Relaxed structures: amorphous Ga57Zn43 oxide

A learned potential made each cell by melting and quenching, and DFT then relaxed it at 0 K.

A cell of the glass, with its volume free (Ga24O54Zn18), relaxed in r2SCAN+rVV10:
96
Lattice="10.4693 0 0 0 10.4693 0 0 0 10.4693" pbc="T T T"
O 8.696 0.815 0.049
O 8.211 8.299 0.064
O 2.818 8.688 0.121
O 4.093 3.369 0.198
O 7.265 3.488 0.364
Ga 9.763 7.2 0.466
Ga 2.654 2.117 0.569
Zn 5.502 2.202 0.8
O 8.82 5.65 0.939
Zn 4.159 5.135 0.96
O 0.949 6.106 0.983
O 5.454 8.991 0.985
O 1.312 0.681 1.142
Ga 10.415 4.507 1.148
O 5.847 6.273 1.122
O 3.902 0.894 1.208
Ga 8.168 2.029 1.328
Ga 1.712 9.357 1.414
Zn 8.889 9.652 1.389
O 1.5 3.273 1.526
O 0.045 8.589 1.469
Ga 7.229 5.184 1.782
Zn 4.551 7.647 2.029
O 9.452 3.143 2.087
O 6.662 1.517 2.321
Ga 0.362 1.77 2.301
Zn 5.947 10.137 2.48
O 9.354 0.688 2.621
O 3.223 5.138 2.698
O 2.687 8.299 2.747
O 6.032 4.203 2.775
Zn 1.69 6.545 2.803
O 7.604 9.171 3
Ga 2.029 3.819 3.349
O 0.455 4.895 3.4
O 8.132 5.914 3.554
O 1.495 2.035 3.788
Zn 6.742 2.828 3.878
Zn 4.774 5.129 3.927
O 4.829 7.189 3.945
Ga 8.064 7.678 3.992
O 4.732 9.966 4.046
O 9.712 8.548 4.196
Ga 8.904 10.307 4.17
Ga 9.355 4.755 4.417
Ga 3.492 8.586 4.502
O 5.127 2.311 4.949
O 1.869 6.873 4.976
O 8.169 3.457 5.073
O 2.767 4.123 5.138
O 7.519 0.532 5.222
Ga 5.633 0.565 5.191
Ga 1.378 0.878 5.216
O 1.958 9.569 5.161
Ga 0.657 8.248 5.303
O 10.067 0.619 5.44
Ga 5.591 7.034 5.688
O 7.234 7.858 5.676
O 5.559 5.22 5.784
O 10.206 5.146 6.047
Ga 1.593 5.334 6.003
Ga 3.815 2.919 6.1
Zn 8.87 2.025 6.275
O 4.187 8.1 6.314
O 2.586 1.502 6.479
Zn 6.933 4.28 6.724
Zn 7.468 9.464 6.731
O 10.153 7.892 6.784
O 5.701 0.126 6.973
O 10.35 2.27 7.544
Zn 9.475 6.229 7.552
O 4.688 3.197 7.67
Ga 4.716 9.17 7.696
O 1.925 4.802 7.76
O 7.567 2.698 7.869
O 8.645 9.927 8.125
Ga 2.184 0.811 8.173
Zn 5.864 1.737 8.249
O 7.897 5.371 8.153
Ga 10.178 8.858 8.327
Ga 0.815 3.517 8.467
O 6.11 8.426 8.589
O 0.768 10.275 8.671
O 3.615 10.253 8.657
Zn 3.743 4.362 8.838
Zn 9.674 1.084 8.902
O 2.07 2.318 9.245
O 0.097 7.253 9.215
Ga 8.186 3.909 9.256
Zn 7.314 9.92 9.618
O 3.665 6.009 9.746
O 10.032 3.916 9.776
O 5.861 0.718 9.869
Zn 2.049 6.953 9.923
Zn 6.393 7.486 10.229
Ga 4.263 10.024 10.445

A cell of the glass, with its volume free (Ga24O54Zn18), relaxed in r2SCAN+rVV10:
96
Lattice="10.5803 0 0 0 10.5803 0 0 0 10.5803" pbc="T T T"
O 4.794 7.278 0.132
Zn 8.974 6.312 0.157
O 2.539 9.91 0.255
O 10.542 0.791 0.479
O 8.508 4.449 0.658
Ga 6.794 7.861 0.783
O 6.168 9.611 0.84
O 7.155 1.6 0.975
Ga 6.98 3.457 0.959
Ga 4.862 5.688 1.105
Zn 4.096 8.935 1.066
Ga 2.349 3.643 1.241
Zn 8.885 0.922 1.285
O 3.316 2.071 1.323
O 0.735 6.076 1.272
O 8.62 7.859 1.287
Zn 1.029 10.386 1.738
Zn 10.018 4.531 1.834
O 3.546 4.822 2.008
O 6.354 6.421 1.95
O 0.827 3.335 2.171
O 3.405 7.554 2.502
Ga 1.645 7.054 2.563
O 0.666 8.648 2.559
O 6.329 3.856 2.706
Ga 9.394 8.645 2.743
O 4.261 10.097 2.733
Zn 6.338 10.374 2.665
O 8.998 10.426 2.876
Zn 3.314 1.132 3.048
O 9.035 5.254 3.33
Ga 7.193 5.397 3.283
O 1.405 0.792 3.394
Zn 4.52 4.031 3.546
O 6.231 8.535 3.627
Ga 4.396 8.502 3.743
Zn 0.579 2.619 3.91
O 6.85 0.902 4.084
O 1.163 6.22 4.168
O 4.131 2.285 4.344
O 8.993 7.857 4.411
Zn 8.683 0.772 4.611
Ga 9.93 6.232 4.617
O 3.984 5.284 4.895
Zn 1.233 10.325 4.946
O 9.484 2.531 4.997
O 6.863 5.961 5.025
Ga 7.18 7.797 5.021
Ga 5.744 1.776 5.16
O 1.559 3.46 5.436
Ga 2.221 5.161 5.407
O 3.813 8.628 5.467
O 0.767 8.703 5.858
Zn 3.016 2.088 6.029
O 6.428 3.291 5.952
Zn 8.246 3.912 5.96
O 9.777 5.252 6.141
Zn 5.225 4.887 6.33
O 9.103 0.068 6.392
O 1.594 0.894 6.398
Ga 2.342 7.906 6.398
O 4.945 0.718 6.52
Zn 0.189 2.25 6.51
O 6.648 8.762 6.462
O 2.101 6.202 6.921
Ga 4.904 9.494 6.888
Ga 10.052 9.264 7.084
O 3.977 3.3 7.282
O 8.941 7.835 7.505
Ga 9.297 6.011 7.735
O 3.105 8.879 7.828
Zn 8.329 1.1 7.863
O 7.811 4.926 7.866
Zn 5.318 2.107 8.006
O 5.03 5.944 8.046
O 9.954 2.179 8.24
Ga 7.302 8.52 8.29
Zn 2.731 3.473 8.602
O 5.429 8.804 8.593
O 0.359 9.809 8.683
O 6.998 2.007 8.828
Ga 4.22 7.392 8.894
Ga 6.513 5.393 9.033
O 7.888 10.069 9.136
O 2.076 1.716 9.227
Ga 0.343 1.085 9.288
O 10.243 6.041 9.291
Ga 1.925 9.093 9.252
O 4.812 0.828 9.54
O 7.319 7.041 9.672
O 2.392 7.346 9.671
Ga 6.57 0.505 10.038
O 2.207 4.397 10.115
Ga 1.282 5.973 10.081
Ga 3.286 1.032 10.412
O 5.749 4.459 10.476

A cell of the glass, with its volume free (Ga24O55Zn19), relaxed in r2SCAN+rVV10:
98
Lattice="10.6781 0 0 0 10.6781 0 0 0 10.6781" pbc="T T T"
Zn 5.836 10.448 0.113
Ga 9.797 1.913 0.229
Zn 3.462 2.944 0.201
O 2.914 7.555 0.429
Zn 8.747 5.853 0.578
O 0.777 2.516 0.669
Ga 4.089 5.964 0.668
Ga 1.086 4.312 0.883
O 3.264 1.128 1.005
O 7.618 4.387 1.132
O 4.578 4.205 1.184
O 0.754 9.695 1.21
O 10.47 5.574 1.34
O 7.77 7.5 1.307
O 8.758 1.456 1.655
Ga 2.133 8.561 1.726
Zn 6.788 1.506 1.777
Zn 1.592 0.717 1.855
O 5.97 10.468 2.079
O 4.898 6.874 2.198
O 1.661 4.323 2.72
Ga 6.661 7.148 2.772
Zn 4.195 0.343 2.869
Ga 4.626 3.69 2.931
O 1.779 7.229 2.948
Ga 7.676 4.049 2.972
Ga 0.582 5.869 3.003
O 2.757 9.724 3.024
O 6.279 2.823 3.082
Ga 9.53 1.575 3.33
O 0.686 1.402 3.429
O 3.556 2.268 3.526
Zn 3.669 6.674 3.622
O 7.129 5.607 3.735
O 9.18 3.337 3.759
Ga 1.813 2.812 3.881
Zn 6.772 10.199 3.976
O 8.588 0.371 4.333
O 4.223 4.858 4.305
O 6.832 8.263 4.254
O 10.38 5.823 4.568
Zn 1.927 8.818 4.585
O 5.134 0.269 4.721
O 10.538 8.775 4.671
Zn 4.834 2.168 5.25
Zn 10.099 4.047 5.344
Zn 5.986 5.103 5.307
O 2.854 6.979 5.32
O 1.35 3.563 5.476
Ga 10.089 7.265 5.617
Ga 9.513 10.05 5.575
Zn 2.665 5.082 5.701
O 6.13 3.328 5.894
Ga 6.933 7.939 6.139
O 2.779 9.498 6.245
O 3.314 1.56 6.368
Ga 4.374 10.534 6.425
O 8.01 9.477 6.54
O 5.845 6.428 6.689
O 8.577 6.938 6.65
Zn 4.096 7.555 6.676
O 9.077 4.031 6.926
O 5.441 8.963 6.876
O 0.113 10.434 6.861
Zn 7.51 2.895 7.04
O 0.352 7.574 7.218
Ga 2.387 2.708 7.454
O 2.856 4.5 7.511
Ga 1.535 8.988 7.499
O 5.634 0.8 7.563
O 8.358 1.265 7.648
Ga 7.139 10.478 7.849
Ga 10.14 0.98 8.03
O 0.592 2.468 8.109
O 2.825 7.515 8.231
Ga 9.588 6.887 8.327
Ga 10.078 3.88 8.421
Zn 6.223 5.794 8.506
Zn 5.199 2.296 8.641
O 6.396 3.863 8.737
Zn 2.046 5.746 8.747
O 0.055 5.492 8.945
O 3.321 2.184 9.089
O 1.593 9.87 9.124
O 7.977 6.424 9.386
Ga 3.91 8.095 9.608
O 7.166 9.649 9.553
O 9.701 8.21 9.739
Zn 2.958 0.4 9.848
O 9.906 0.454 9.806
O 9.031 3.206 9.828
O 4.387 9.807 9.762
O 5.06 6.625 9.866
Ga 0.13 9.572 10.196
Ga 7.202 3.39 10.318
Ga 7.858 8.138 10.25
O 2.508 4.891 10.54
O 6.242 1.816 10.553

A cell of the glass, with its volume free (Ga26O58Zn19), relaxed in r2SCAN+rVV10:
103
Lattice="10.7916 0 0 0 10.7916 0 0 0 10.7916" pbc="T T T"
O 3.841 1.553 0.349
O 5.694 4.016 0.344
Ga 4.236 5.112 0.336
O 9.805 7.476 0.35
O 7.866 10.223 0.289
Zn 1.988 2.116 0.385
O 2.608 4.178 0.379
Ga 6.42 9.131 0.748
O 8.587 2.732 0.923
Ga 1.009 9.552 1.03
Ga 8.245 6.913 1.189
O 1.321 0.548 1.321
O 8.246 5.113 1.293
Zn 8.197 0.929 1.446
O 2.024 8.1 1.503
Zn 3.849 7.588 1.556
Ga 7.021 3.708 1.696
Ga 9.834 3.99 1.711
Ga 4.468 1.744 2.044
O 6.348 1.923 2.09
O 0.792 3.099 2.143
O 4.036 5.619 2.165
O 5.405 8.513 2.161
Ga 2.415 4.334 2.273
O 10.69 9.133 2.526
Ga 0.564 1.353 2.812
O 4.415 0.193 3.001
O 9.575 0.928 2.953
O 3.478 2.974 3.025
O 7.868 7.29 2.978
O 7.527 9.977 3.003
O 1.563 5.704 3.163
Ga 1.102 7.729 3.157
O 6.772 4.308 3.48
O 9.599 4.392 3.528
Ga 9.336 9.951 3.505
Zn 6.295 0.531 3.551
Ga 6.5 8.369 3.652
Zn 5.047 5.217 3.793
Zn 8.122 5.659 4.069
Zn 3.111 10.211 4.099
O 1.547 0.725 4.248
Ga 0.201 5.248 4.291
O 10.563 7.05 4.349
O 2.407 8.447 4.255
O 5.335 7.01 4.702
Zn 3.863 2.446 4.921
O 5.714 1.472 5.132
Zn 6.652 3.216 5.225
Zn 3.46 7.297 5.25
O 9.58 9.596 5.301
O 4.835 4.062 5.36
O 6.575 9.141 5.38
O 8.142 6.837 5.778
Ga 9.731 7.826 5.842
O 4.029 10.108 5.945
Ga 1.089 1.123 5.969
O 0.404 4.634 6.002
O 10.129 1.604 6.217
O 8.184 3.977 6.172
Ga 5.822 10.664 6.219
Ga 6.375 7.413 6.309
O 2.536 2.28 6.365
Ga 9.881 3.372 6.634
O 2.931 6.049 6.561
Zn 8.899 10.707 6.711
Zn 4.423 4.91 7.034
O 0.317 7.619 7.045
Ga 1.18 5.97 7.114
O 7.167 0.559 7.23
O 6.096 5.811 7.329
O 1.264 10.677 7.343
Ga 2.994 10.047 7.436
Ga 7.763 5.085 7.647
O 5.888 8.375 7.922
Ga 3.112 2.276 8.117
O 10.217 3.846 8.341
O 3.903 0.608 8.375
O 2.975 8.533 8.429
O 8.805 9.477 8.424
O 4.397 3.554 8.526
O 8.707 6.39 8.483
Zn 7.622 7.935 8.81
Zn 1.093 8.122 8.825
Zn 0.375 0.604 8.973
O 7.586 3.745 8.983
O 1.154 6.046 8.98
Zn 7.789 0.36 9.111
O 1.636 2.265 9.242
Ga 4.586 8.031 9.191
O 9.492 1.306 9.498
Ga 5.951 3.138 9.504
Zn 1.209 4.203 9.614
Ga 9.211 3.115 9.784
Zn 10.047 6.071 9.793
O 6.286 1.383 9.851
Ga 4.733 0.45 10.007
O 0.569 9.61 10.009
Zn 9.405 9.177 10.272
O 4.173 6.775 10.431
O 4.961 9.489 10.395
O 7.044 7.599 10.719
O 10.409 4.352 10.766

A cell of the glass, with its volume free (Ga26O58Zn19), relaxed in r2SCAN+rVV10:
103
Lattice="10.7136 0 0 0 10.7136 0 0 0 10.7136" pbc="T T T"
Zn 2.383 0.842 0.086
O 9.833 3.159 0.188
O 1.767 4.846 0.294
O 6.311 9.068 0.543
O 9.334 10.442 0.527
O 2.258 9.661 0.7
O 4.362 0.757 0.964
Ga 8.151 3.11 1.049
Zn 6.042 4.94 1.046
O 2.24 2.5 1.103
Zn 0.314 9.148 1.082
O 4.267 4.204 1.2
O 8.729 7.477 1.17
Ga 8.025 9.19 1.157
Ga 3.22 5.903 1.311
Ga 0.608 3.396 1.37
O 5.083 6.64 1.535
O 7.758 4.765 1.794
Zn 3.642 9.997 2.053
Zn 3.955 2.327 2.151
O 7.873 1.85 2.311
O 10.663 1.988 2.512
Ga 9.395 0.615 2.646
Zn 8.861 6.052 2.585
O 0.012 4.529 2.796
O 2.401 6.41 2.849
O 0.055 9.934 2.804
O 8.03 10.002 2.813
Zn 5.72 7.397 3.082
O 4.373 8.851 3.376
Ga 0.801 6.016 3.688
O 2.766 0.317 3.821
O 9.944 6.957 3.796
O 4.042 2.692 4.007
Ga 10.244 2.926 4.075
Zn 7.236 2 4.193
Ga 1.228 9.901 4.198
O 7.017 7.889 4.3
Zn 3.38 7.334 4.389
Ga 7.485 9.63 4.517
O 9.151 1.377 4.605
O 5.059 6.201 4.629
Zn 4.436 10.258 4.662
Zn 4.87 4.258 4.839
O 1.674 8.263 4.843
Ga 2.59 1.912 4.905
O 1.148 3.016 4.995
O 6.732 3.637 5.018
O 6.321 0.331 5.066
O 9.609 4.066 5.492
O 1.31 5.743 5.462
Zn 9.335 7.464 5.541
O 0.906 0.179 5.717
O 8.743 9.385 5.81
Ga 6.272 7.053 5.895
Ga 7.928 4.46 6.108
Zn 9.781 0.271 6.154
O 7.915 6.274 6.237
Ga 0.62 4.285 6.29
O 3.706 4.19 6.451
O 3.448 7.354 6.496
Ga 1.556 7.324 6.591
O 4.119 10.265 6.585
O 2.72 1.743 6.8
O 6.275 8.831 6.841
Ga 5.817 0.211 6.969
O 10.516 7.522 7.087
Zn 2.227 10.491 7.069
O 5.711 2.093 7.419
Ga 3.672 5.708 7.504
O 5.507 6.278 7.522
Zn 4.47 8.542 7.598
Ga 4.036 2.835 7.676
Zn 7.918 9.222 7.774
O 0.308 3.637 7.983
O 7.641 4.077 8.003
O 1.934 6.008 8.081
O 9.728 10.273 8.078
O 1.778 9.024 8.206
Zn 1.388 2.088 8.27
Ga 10.521 8.602 8.571
O 6.649 0.193 8.745
Ga 6.219 5.073 8.726
O 8.853 1.971 8.768
Ga 7 2.142 8.812
O 4.448 4.428 9.008
Ga 9.472 3.749 9.073
O 8.703 8.252 9.192
O 3.166 2.245 9.276
O 4.389 9.024 9.468
Ga 9.757 0.593 9.632
O 0.833 0.899 9.627
O 9.639 5.52 9.585
Zn 0.856 5.949 9.657
Ga 2.491 8.532 9.903
O 6.609 6.277 10.1
Ga 8.466 6.77 10.193
O 0.602 7.941 10.228
Zn 5.44 10.587 10.318
O 6.818 3.143 10.392
Ga 3.204 3.662 10.453
O 3.4 6.968 10.469
Ga 5.241 7.645 10.62

A cell of the glass, with its volume free (Ga24O55Zn19), relaxed in r2SCAN+rVV10:
98
Lattice="10.5506 0 0 0 10.5506 0 0 0 10.5506" pbc="T T T"
O 2.157 8.578 0.079
O 8.4 2.116 0.218
O 3.836 0.52 0.314
Ga 6.042 8.987 0.443
O 1.324 4.892 0.564
O 7.546 7.883 0.596
Ga 8.448 3.883 0.75
Ga 2.162 10.296 0.657
Ga 3.029 3.872 0.87
O 6.829 4.743 0.88
Ga 3.273 7.161 0.89
Ga 9.45 8.026 0.923
O 6.553 0.125 1.069
Zn 0.375 2.124 1.274
O 4.924 3.019 1.3
Zn 8.493 0.416 1.359
Ga 5.098 1.179 1.533
O 4.711 8.21 1.468
O 3.922 5.404 1.603
O 2.185 2.526 1.781
O 9.776 3.886 2.047
O 9.623 6.554 2.049
O 9.506 9.461 1.969
Ga 0.539 5.425 2.189
O 1.852 7 2.265
Ga 5.655 4.59 2.401
O 2.168 10.053 2.506
O 9.727 1.382 2.664
Zn 2.737 1.283 3.138
Zn 8.069 6.534 3.086
O 7.179 3.276 3.201
O 4.674 1.077 3.318
O 6.281 6.164 3.264
Zn 5.241 7.772 3.295
Ga 8.938 2.854 3.454
Zn 3.117 5.608 3.531
Ga 2.052 8.438 3.452
O 1.454 4.62 3.61
Zn 10.199 10.268 3.604
O 4.584 4.353 4.067
O 6.187 9.195 4.162
O 3.486 7.495 4.288
Zn 5.975 3.036 4.664
O 0.92 9.234 4.666
Ga 5.218 0.068 4.764
Ga 1.081 3.31 4.827
O 2.115 1.797 4.859
O 8.394 7.29 4.85
O 8.765 10.442 4.879
O 9.807 3.053 5.032
Ga 7.733 8.964 5.179
O 0.782 6.545 5.529
Zn 5.041 5.528 5.644
O 6.099 1.396 5.729
O 3.737 10.065 5.745
Ga 9.602 6.665 6.088
Zn 3.62 8.122 6.198
Ga 2.546 0.803 6.344
Zn 7.986 0.89 6.274
O 6.11 4.053 6.423
Ga 0.751 9.108 6.479
O 1.31 3.762 6.624
O 5.298 7.271 6.607
Ga 1.676 5.594 6.769
O 3.488 5.362 6.944
O 7.158 9.588 6.856
O 9.016 5.186 6.963
O 9.733 8.339 7.011
Zn 9.822 3.425 7.071
O 0.955 0.297 7.175
Zn 5.343 2.486 7.236
O 2.111 8.277 7.441
Zn 7.243 5.198 7.538
O 3.566 1.626 7.696
O 8.734 1.918 7.683
Ga 6.17 8.352 7.785
Zn 2.241 2.96 8.33
O 7.568 7.306 8.445
O 1.004 5.955 8.464
Ga 8.916 8.588 8.65
Ga 4.107 5.428 8.679
Zn 10.539 0.955 8.802
O 0.407 3.026 8.949
O 6.034 1.878 9.009
O 5.917 5.162 8.974
Zn 4.535 0.465 9.078
Ga 1.622 7.621 9.144
Ga 7.803 1.346 9.192
O 5.442 9.274 9.217
O 8.757 10.304 9.332
O 3.528 3.822 9.561
Ga 0.213 4.761 9.614
O 3.365 6.765 9.611
O 10.235 7.908 9.797
O 8.981 4.997 9.929
Zn 5.678 3.528 10.106
Zn 7.302 6.221 10.141
O 0.791 0.732 10.53
